Relaxed structures from a DFT study of interstitial H next to interstitial H in MgO (Fm-3m)

They can include metastable forms, forms that only their symmetry keeps from distorting, and reference structures, such as a clean host or a free molecule. Many lattices were held, and may come from another functional. Learned potentials proposed many of the starting structures, and made any amorphous part.

A supercell with the defect (2 H, 80 Mg and 80 O atoms, charge -1, net moment 1 μB), relaxed in HSE06:
162
Lattice="4.2038 8.4076 -8.4076 8.4076 8.4076 4.2038 8.4076 -8.4076 4.2038" pbc="T T T"
Mg 4.204 6.335 -6.332
O 6.306 6.321 -6.321
Mg 8.409 6.296 -6.3
Mg 6.305 8.408 -6.306
O 8.408 8.399 -6.3
Mg 8.406 10.503 -6.298
Mg 4.204 4.322 -4.317
O 6.344 4.279 -4.275
O 8.386 2.11 -4.196
Mg 10.499 2.107 -4.203
O 12.597 2.1 -4.191
Mg 8.389 4.203 -4.201
O 10.504 4.198 -4.207
O 4.205 6.347 -4.221
Mg 6.317 6.328 -4.203
O 8.417 6.316 -4.208
Mg 10.508 6.296 -4.208
O 6.308 8.42 -4.207
Mg 8.414 8.406 -4.202
O 10.506 8.399 -4.22
O 8.403 10.508 -4.212
Mg 10.503 10.503 -4.215
O 10.511 12.616 -4.211
H 3.599 3.153 -3.153
H 4.809 3.152 -3.153
O 12.607 8.306 -2.201
Mg 12.61 10.46 -2.193
O 8.415 -0.01 -2.097
Mg 10.502 0.009 -2.107
O 12.608 0.013 -2.107
Mg 8.385 2.105 -2.1
O 10.498 2.105 -2.099
Mg 12.603 2.106 -2.103
O 14.709 2.099 -2.094
Mg 6.201 4.209 -2.097
O 8.383 4.202 -2.1
Mg 10.493 4.199 -2.106
O 12.6 4.194 -2.099
Mg 14.705 4.204 -2.094
O 16.815 4.207 -2.076
Mg 8.395 6.301 -2.101
O 10.497 6.285 -2.109
Mg 12.608 6.276 -2.132
O 14.712 6.295 -2.093
Mg 16.814 6.337 -2.077
O 6.326 6.354 -2.1
Mg 6.321 8.423 -2.096
O 8.415 8.412 -2.107
Mg 10.52 8.398 -2.109
Mg 14.699 8.406 -2.103
O 16.817 8.436 -2.077
Mg 8.426 10.51 -2.098
O 10.493 10.508 -2.149
O 14.731 10.513 -2.143
Mg 16.806 10.518 -2.088
Mg 10.502 12.614 -2.125
O 12.612 12.63 -2.138
Mg 14.725 12.613 -2.121
O 2.063 2.026 -2.03
Mg 4.203 1.983 -1.99
O 6.341 2.027 -2.026
O 4.206 4.521 -1.79
O 12.61 10.192 -0.312
Mg 6.313 -2.111 0.004
O 8.4 -2.092 -0.006
Mg 10.5 -2.079 -0.003
O 2.101 -0.015 0.014
Mg 4.204 -0.03 0.025
O 6.302 -0.02 0.018
Mg 8.402 0.001 0.001
O 10.509 0.013 -0.003
Mg 12.611 0.015 -0.005
Mg 2.091 2.1 0.019
O 4.203 2.084 0.036
Mg 6.313 2.1 0.022
O 8.414 2.1 0.017
Mg 10.502 2.106 0
O 12.609 2.106 0
Mg 14.717 2.103 0.001
O 6.322 4.205 0.046
Mg 8.39 4.204 -0.004
O 10.501 4.199 0.001
Mg 12.605 4.198 -0.002
O 14.71 4.198 0.001
Mg 16.815 4.203 0
Mg 6.296 6.316 0.006
O 8.4 6.301 0.005
Mg 10.494 6.29 -0.006
O 12.606 6.273 -0.003
Mg 14.719 6.294 -0.001
O 16.819 6.304 0.005
Mg 18.915 6.318 -0.002
Mg 12.608 8.311 -0.049
Mg 8.42 8.413 -0.001
O 10.489 8.36 -0.002
O 14.729 8.364 0.004
Mg 16.8 8.424 0.007
O 18.913 8.419 0.002
Mg 10.615 10.504 -0.005
Mg 14.607 10.507 -0.001
Mg 4.205 4.253 0.091
Mg 6.315 -4.209 2.101
O 8.429 -4.212 2.094
Mg 10.616 -4.201 2.103
O 6.309 -2.113 2.1
Mg 8.422 -2.118 2.095
O 10.494 -2.058 2.098
Mg 6.308 -0.012 2.103
O 8.403 0.001 2.097
Mg 10.503 0.011 2.103
O 12.617 0.033 2.104
O 6.304 2.098 2.109
Mg 8.407 2.102 2.101
O 10.513 2.107 2.1
Mg 12.617 2.107 2.104
O 14.722 2.107 2.101
Mg 6.312 4.211 2.113
O 8.412 4.205 2.109
Mg 10.506 4.203 2.1
O 12.613 4.2 2.102
Mg 14.721 4.201 2.102
O 16.808 4.206 2.085
O 6.309 6.315 2.118
Mg 8.401 6.307 2.099
O 10.508 6.293 2.105
Mg 12.611 6.291 2.106
O 14.713 6.293 2.105
Mg 16.821 6.305 2.101
O 18.92 6.326 2.083
O 8.398 8.397 2.106
Mg 10.497 8.385 2.101
O 12.61 8.366 2.119
Mg 14.722 8.385 2.105
Mg 12.615 -2.005 2.15
O 18.881 4.278 4.127
Mg 8.406 -8.398 4.198
Mg 8.417 -4.212 4.189
O 10.492 -4.207 4.244
O 8.406 -2.13 4.179
Mg 10.524 -2.1 4.204
Mg 8.409 -0.032 4.178
O 10.511 0.01 4.194
Mg 12.614 0.03 4.233
O 14.726 0.021 4.21
O 8.408 2.099 4.177
Mg 10.518 2.102 4.195
O 12.623 2.111 4.2
Mg 14.73 2.107 4.208
O 16.84 2.104 4.201
Mg 8.408 4.21 4.195
O 10.513 4.207 4.195
Mg 12.62 4.2 4.205
O 14.725 4.201 4.201
Mg 16.838 4.201 4.202
O 8.407 6.314 4.197
Mg 10.509 6.305 4.203
O 12.615 6.292 4.208
O 12.615 -2 4.302
Mg 14.715 0.01 6.31
O 14.719 2.108 6.308
Mg 16.834 2.102 6.302
O 12.625 4.206 6.293
